Relaxed structures from a DFT study of I2 adsorbed on Si-terminated tetragonal MoSi2(112)

They can include metastable forms and reference structures, such as a clean host or a free molecule. Learned potentials proposed many of the starting structures, and made any amorphous part.

A slab (I2Mo24Si60), relaxed in rev-vdW-DF2 with the first 48 atoms held:
86
Lattice="12.8556 0 0 -3.222 9.6417 0 0 0 27.5" pbc="T T F"
Si 3.178 3.18 6
Si 9.606 3.18 6
Si -0.039 6.394 6
Si 6.389 6.394 6
Si 3.172 9.608 6
Si 9.6 9.608 6
Si 5.609 2.397 6.673
Si 12.036 2.397 6.673
Si 2.392 5.611 6.673
Si 8.82 5.611 6.673
Si -0.825 8.825 6.673
Si 5.603 8.825 6.673
Mo 1.581 1.583 7.321
Mo 8.009 1.583 7.321
Mo 4.793 4.797 7.321
Mo 11.22 4.797 7.321
Mo 1.576 8.011 7.321
Mo 8.004 8.011 7.321
Si 3.982 0.769 7.968
Si 10.41 0.769 7.968
Si 0.765 3.983 7.968
Si 7.193 3.983 7.968
Si 3.977 7.197 7.968
Si 10.404 7.197 7.968
Si 3.196 3.199 8.641
Si 9.624 3.199 8.641
Si -0.02 6.413 8.641
Si 6.407 6.413 8.641
Si 3.191 9.627 8.641
Si 9.619 9.627 8.641
Mo 5.597 2.385 9.289
Mo 12.024 2.385 9.289
Mo 2.38 5.599 9.289
Mo 8.808 5.599 9.289
Mo -0.836 8.813 9.289
Mo 5.591 8.813 9.289
Si 1.57 1.571 9.937
Si 7.997 1.571 9.937
Si 4.781 4.785 9.937
Si 11.209 4.785 9.937
Si 1.564 7.999 9.937
Si 7.992 7.999 9.937
Si 4 0.787 10.609
Si 10.428 0.787 10.609
Si 0.784 4.001 10.609
Si 7.212 4.001 10.609
Si 3.995 7.215 10.609
Si 10.423 7.215 10.609
Mo 3.188 3.188 11.269
Mo 9.615 3.186 11.26
Mo -0.027 6.399 11.264
Mo 6.398 6.402 11.264
Mo 3.182 9.615 11.265
Mo 9.611 9.62 11.27
Si 5.607 2.402 11.849
Si 12.026 2.417 11.821
Si 2.387 5.622 11.842
Si 5.599 8.833 11.844
Si 8.824 5.614 11.85
Si -0.825 8.829 11.851
Si 1.598 1.566 12.723
Si 8.021 1.566 12.728
Si 4.817 4.783 12.713
Si 11.232 4.768 12.75
Si 1.593 7.994 12.725
Si 8.014 7.988 12.719
Mo 4.024 0.806 13.172
Mo 10.448 0.808 13.171
Mo 0.81 4.019 13.187
Mo 7.237 4.023 13.169
Mo -2.405 7.231 13.171
Mo 4.027 7.242 13.172
Si 3.225 3.127 13.872
Si 9.649 3.136 13.865
Si 0.012 6.349 13.858
Si 6.439 6.354 13.867
Si 9.646 9.531 13.865
Si 3.215 9.565 13.869
Si -0.535 2.183 14.28
Si 5.868 2.275 14.32
Si 2.687 5.474 14.297
Si 9.069 5.49 14.329
Si -0.552 8.687 14.329
Si 5.859 8.708 14.31
I 0.113 3.333 16.489
I -0.521 2.754 19.345

A slab (I2Mo24Si60), relaxed in rev-vdW-DF2 with the first 48 atoms held:
86
Lattice="12.8556 0 0 -3.222 9.6417 0 0 0 27.5" pbc="T T F"
Si 3.178 3.18 6
Si 9.606 3.18 6
Si -0.039 6.394 6
Si 6.389 6.394 6
Si 3.172 9.608 6
Si 9.6 9.608 6
Si 5.609 2.397 6.673
Si 12.036 2.397 6.673
Si 2.392 5.611 6.673
Si 8.82 5.611 6.673
Si -0.825 8.825 6.673
Si 5.603 8.825 6.673
Mo 1.581 1.583 7.321
Mo 8.009 1.583 7.321
Mo 4.793 4.797 7.321
Mo 11.22 4.797 7.321
Mo 1.576 8.011 7.321
Mo 8.004 8.011 7.321
Si 3.982 0.769 7.968
Si 10.41 0.769 7.968
Si 0.765 3.983 7.968
Si 7.193 3.983 7.968
Si 3.977 7.197 7.968
Si 10.404 7.197 7.968
Si 3.196 3.199 8.641
Si 9.624 3.199 8.641
Si -0.02 6.413 8.641
Si 6.407 6.413 8.641
Si 3.191 9.627 8.641
Si 9.619 9.627 8.641
Mo 5.597 2.385 9.289
Mo 12.024 2.385 9.289
Mo 2.38 5.599 9.289
Mo 8.808 5.599 9.289
Mo -0.836 8.813 9.289
Mo 5.591 8.813 9.289
Si 1.57 1.571 9.937
Si 7.997 1.571 9.937
Si 4.781 4.785 9.937
Si 11.209 4.785 9.937
Si 1.564 7.999 9.937
Si 7.992 7.999 9.937
Si 4 0.787 10.609
Si 10.428 0.787 10.609
Si 0.784 4.001 10.609
Si 7.212 4.001 10.609
Si 3.995 7.215 10.609
Si 10.423 7.215 10.609
Mo 3.188 3.187 11.265
Mo 9.616 3.193 11.27
Mo -0.029 6.402 11.269
Mo 6.399 6.4 11.26
Mo 3.182 9.615 11.263
Mo 9.611 9.613 11.265
Si 5.605 2.404 11.844
Si 2.39 5.617 11.849
Si 8.81 5.631 11.82
Si -0.83 8.835 11.843
Si 12.035 2.403 11.851
Si 5.608 8.829 11.85
Si 1.599 1.565 12.723
Si 8.02 1.559 12.718
Si 4.804 4.78 12.726
Si 11.237 4.779 12.726
Si 1.601 7.996 12.713
Si 8.015 7.982 12.749
Mo 4.033 0.813 13.172
Mo 10.456 0.804 13.172
Mo 0.809 4.02 13.172
Mo 7.23 4.021 13.169
Mo -2.407 7.232 13.187
Mo 4.022 7.237 13.169
Si 3.222 3.135 13.869
Si 9.651 3.106 13.864
Si 0.01 6.341 13.871
Si 6.435 6.345 13.867
Si 3.224 9.568 13.867
Si 9.651 9.562 13.858
Si -0.541 2.255 14.328
Si 5.864 2.282 14.311
Si 9.097 5.399 14.281
Si 2.655 5.486 14.32
Si -0.53 8.687 14.297
Si 5.859 8.698 14.328
I 9.745 6.548 16.489
I 9.106 5.969 19.345

A slab (I2Mo24Si60), relaxed in rev-vdW-DF2 with the first 48 atoms held:
86
Lattice="12.8556 0 0 -3.222 9.6417 0 0 0 27.5" pbc="T T F"
Si 3.178 3.18 6
Si 9.606 3.18 6
Si -0.039 6.394 6
Si 6.389 6.394 6
Si 3.172 9.608 6
Si 9.6 9.608 6
Si 5.609 2.397 6.673
Si 12.036 2.397 6.673
Si 2.392 5.611 6.673
Si 8.82 5.611 6.673
Si -0.825 8.825 6.673
Si 5.603 8.825 6.673
Mo 1.581 1.583 7.321
Mo 8.009 1.583 7.321
Mo 4.793 4.797 7.321
Mo 11.22 4.797 7.321
Mo 1.576 8.011 7.321
Mo 8.004 8.011 7.321
Si 3.982 0.769 7.968
Si 10.41 0.769 7.968
Si 0.765 3.983 7.968
Si 7.193 3.983 7.968
Si 3.977 7.197 7.968
Si 10.404 7.197 7.968
Si 3.196 3.199 8.641
Si 9.624 3.199 8.641
Si -0.02 6.413 8.641
Si 6.407 6.413 8.641
Si 3.191 9.627 8.641
Si 9.619 9.627 8.641
Mo 5.597 2.385 9.289
Mo 12.024 2.385 9.289
Mo 2.38 5.599 9.289
Mo 8.808 5.599 9.289
Mo -0.836 8.813 9.289
Mo 5.591 8.813 9.289
Si 1.57 1.571 9.937
Si 7.997 1.571 9.937
Si 4.781 4.785 9.937
Si 11.209 4.785 9.937
Si 1.564 7.999 9.937
Si 7.992 7.999 9.937
Si 4 0.787 10.609
Si 10.428 0.787 10.609
Si 0.784 4.001 10.609
Si 7.212 4.001 10.609
Si 3.995 7.215 10.609
Si 10.423 7.215 10.609
Mo 3.187 3.186 11.261
Mo 9.616 3.188 11.27
Mo -0.029 6.402 11.264
Mo 6.401 6.399 11.264
Mo 3.183 9.62 11.27
Mo 9.61 9.615 11.265
Si 5.598 2.417 11.821
Si 12.034 2.402 11.849
Si 2.396 5.614 11.85
Si 8.814 5.622 11.843
Si -0.828 8.832 11.844
Si 5.603 8.829 11.851
Si 1.593 1.565 12.727
Si 8.025 1.565 12.724
Si 4.804 4.768 12.748
Si 11.245 4.782 12.713
Si 1.587 7.988 12.718
Si 8.021 7.994 12.724
Mo 4.021 0.807 13.171
Mo 10.452 0.806 13.172
Mo 0.81 4.023 13.169
Mo 7.237 4.019 13.187
Mo -2.401 7.242 13.172
Mo 4.024 7.231 13.171
Si 3.222 3.135 13.865
Si 9.652 3.126 13.872
Si 6.44 6.349 13.857
Si 0.011 6.352 13.868
Si 3.219 9.53 13.865
Si 9.643 9.564 13.869
Si 5.894 2.181 14.28
Si -0.559 2.273 14.32
Si 2.642 5.49 14.328
Si 9.117 5.472 14.296
Si -0.567 8.707 14.31
Si 5.876 8.686 14.329
I 6.547 3.332 16.49
I 5.964 2.786 19.361

A slab (I2Mo24Si60), relaxed in rev-vdW-DF2 with the first 48 atoms held:
86
Lattice="12.8556 0 0 -3.222 9.6417 0 0 0 27.5" pbc="T T F"
Si 3.178 3.18 6
Si 9.606 3.18 6
Si -0.039 6.394 6
Si 6.389 6.394 6
Si 3.172 9.608 6
Si 9.6 9.608 6
Si 5.609 2.397 6.673
Si 12.036 2.397 6.673
Si 2.392 5.611 6.673
Si 8.82 5.611 6.673
Si -0.825 8.825 6.673
Si 5.603 8.825 6.673
Mo 1.581 1.583 7.321
Mo 8.009 1.583 7.321
Mo 4.793 4.797 7.321
Mo 11.22 4.797 7.321
Mo 1.576 8.011 7.321
Mo 8.004 8.011 7.321
Si 3.982 0.769 7.968
Si 10.41 0.769 7.968
Si 0.765 3.983 7.968
Si 7.193 3.983 7.968
Si 3.977 7.197 7.968
Si 10.404 7.197 7.968
Si 3.196 3.199 8.641
Si 9.624 3.199 8.641
Si -0.02 6.413 8.641
Si 6.407 6.413 8.641
Si 3.191 9.627 8.641
Si 9.619 9.627 8.641
Mo 5.597 2.385 9.289
Mo 12.024 2.385 9.289
Mo 2.38 5.599 9.289
Mo 8.808 5.599 9.289
Mo -0.836 8.813 9.289
Mo 5.591 8.813 9.289
Si 1.57 1.571 9.937
Si 7.997 1.571 9.937
Si 4.781 4.785 9.937
Si 11.209 4.785 9.937
Si 1.564 7.999 9.937
Si 7.992 7.999 9.937
Si 4 0.787 10.609
Si 10.428 0.787 10.609
Si 0.784 4.001 10.609
Si 7.212 4.001 10.609
Si 3.995 7.215 10.609
Si 10.423 7.215 10.609
Mo 9.616 3.183 11.249
Mo 3.188 3.186 11.261
Mo -0.028 6.401 11.265
Mo 6.401 6.408 11.268
Mo 3.181 9.616 11.264
Mo 9.61 9.617 11.265
Si 5.608 2.403 11.849
Si 2.392 5.617 11.846
Si -0.825 8.824 11.848
Si 5.592 8.84 11.83
Si 12.026 2.412 11.852
Si 8.822 5.613 11.851
Si 1.617 1.581 12.67
Si 8.016 1.566 12.747
Si 4.797 4.777 12.735
Si 11.237 4.772 12.729
Si 1.586 7.99 12.728
Si 8.024 7.993 12.725
Mo 4.02 0.808 13.17
Mo 10.456 0.818 13.207
Mo 0.813 4.015 13.173
Mo 7.234 4.02 13.164
Mo -2.404 7.229 13.172
Mo 4.012 7.232 13.172
Si 9.642 3.148 13.831
Si 9.651 9.545 13.841
Si 3.218 3.141 13.869
Si 0 6.337 13.871
Si 6.438 6.334 13.87
Si 3.208 9.576 13.867
Si 5.823 2.303 14.328
Si 2.608 5.503 14.312
Si 9.078 5.482 14.333
Si -0.559 8.688 14.32
Si 5.851 8.673 14.27
Si -0.468 2.197 14.359
I 11.041 1.496 16.568
I -0.67 2.4 19.134

A slab (I2Mo24Si60), relaxed in rev-vdW-DF2 with the first 48 atoms held:
86
Lattice="12.8556 0 0 -3.222 9.6417 0 0 0 27.5" pbc="T T F"
Si 3.178 3.18 6
Si 9.606 3.18 6
Si -0.039 6.394 6
Si 6.389 6.394 6
Si 3.172 9.608 6
Si 9.6 9.608 6
Si 5.609 2.397 6.673
Si 12.036 2.397 6.673
Si 2.392 5.611 6.673
Si 8.82 5.611 6.673
Si -0.825 8.825 6.673
Si 5.603 8.825 6.673
Mo 1.581 1.583 7.321
Mo 8.009 1.583 7.321
Mo 4.793 4.797 7.321
Mo 11.22 4.797 7.321
Mo 1.576 8.011 7.321
Mo 8.004 8.011 7.321
Si 3.982 0.769 7.968
Si 10.41 0.769 7.968
Si 0.765 3.983 7.968
Si 7.193 3.983 7.968
Si 3.977 7.197 7.968
Si 10.404 7.197 7.968
Si 3.196 3.199 8.641
Si 9.624 3.199 8.641
Si -0.02 6.413 8.641
Si 6.407 6.413 8.641
Si 3.191 9.627 8.641
Si 9.619 9.627 8.641
Mo 5.597 2.385 9.289
Mo 12.024 2.385 9.289
Mo 2.38 5.599 9.289
Mo 8.808 5.599 9.289
Mo -0.836 8.813 9.289
Mo 5.591 8.813 9.289
Si 1.57 1.571 9.937
Si 7.997 1.571 9.937
Si 4.781 4.785 9.937
Si 11.209 4.785 9.937
Si 1.564 7.999 9.937
Si 7.992 7.999 9.937
Si 4 0.787 10.609
Si 10.428 0.787 10.609
Si 0.784 4.001 10.609
Si 7.212 4.001 10.609
Si 3.995 7.215 10.609
Si 10.423 7.215 10.609
Mo 3.188 3.187 11.265
Mo 9.616 3.192 11.27
Mo -0.029 6.402 11.269
Mo 6.398 6.4 11.26
Mo 3.182 9.615 11.264
Mo 9.612 9.613 11.264
Si 5.605 2.405 11.844
Si 2.39 5.616 11.849
Si 8.81 5.63 11.821
Si -0.83 8.835 11.843
Si 5.608 8.828 11.85
Si 12.036 2.402 11.851
Si 1.598 1.566 12.725
Si 8.02 1.56 12.718
Si 4.804 4.779 12.728
Si 11.236 4.78 12.724
Si 1.601 7.996 12.713
Si 8.015 7.982 12.749
Mo 4.032 0.814 13.172
Mo 10.456 0.803 13.171
Mo 0.808 4.02 13.172
Mo 7.232 4.021 13.17
Mo -2.408 7.232 13.187
Mo 4.021 7.237 13.169
Si 3.221 3.136 13.869
Si 9.652 3.102 13.865
Si 0.008 6.34 13.871
Si 6.434 6.349 13.865
Si 3.223 9.566 13.867
Si 9.65 9.563 13.857
Si -0.547 2.259 14.329
Si 5.866 2.279 14.31
Si 9.104 5.396 14.281
Si 2.652 5.488 14.32
Si -0.53 8.687 14.296
Si 5.853 8.704 14.329
I 9.755 6.551 16.491
I 9.171 6.024 19.364
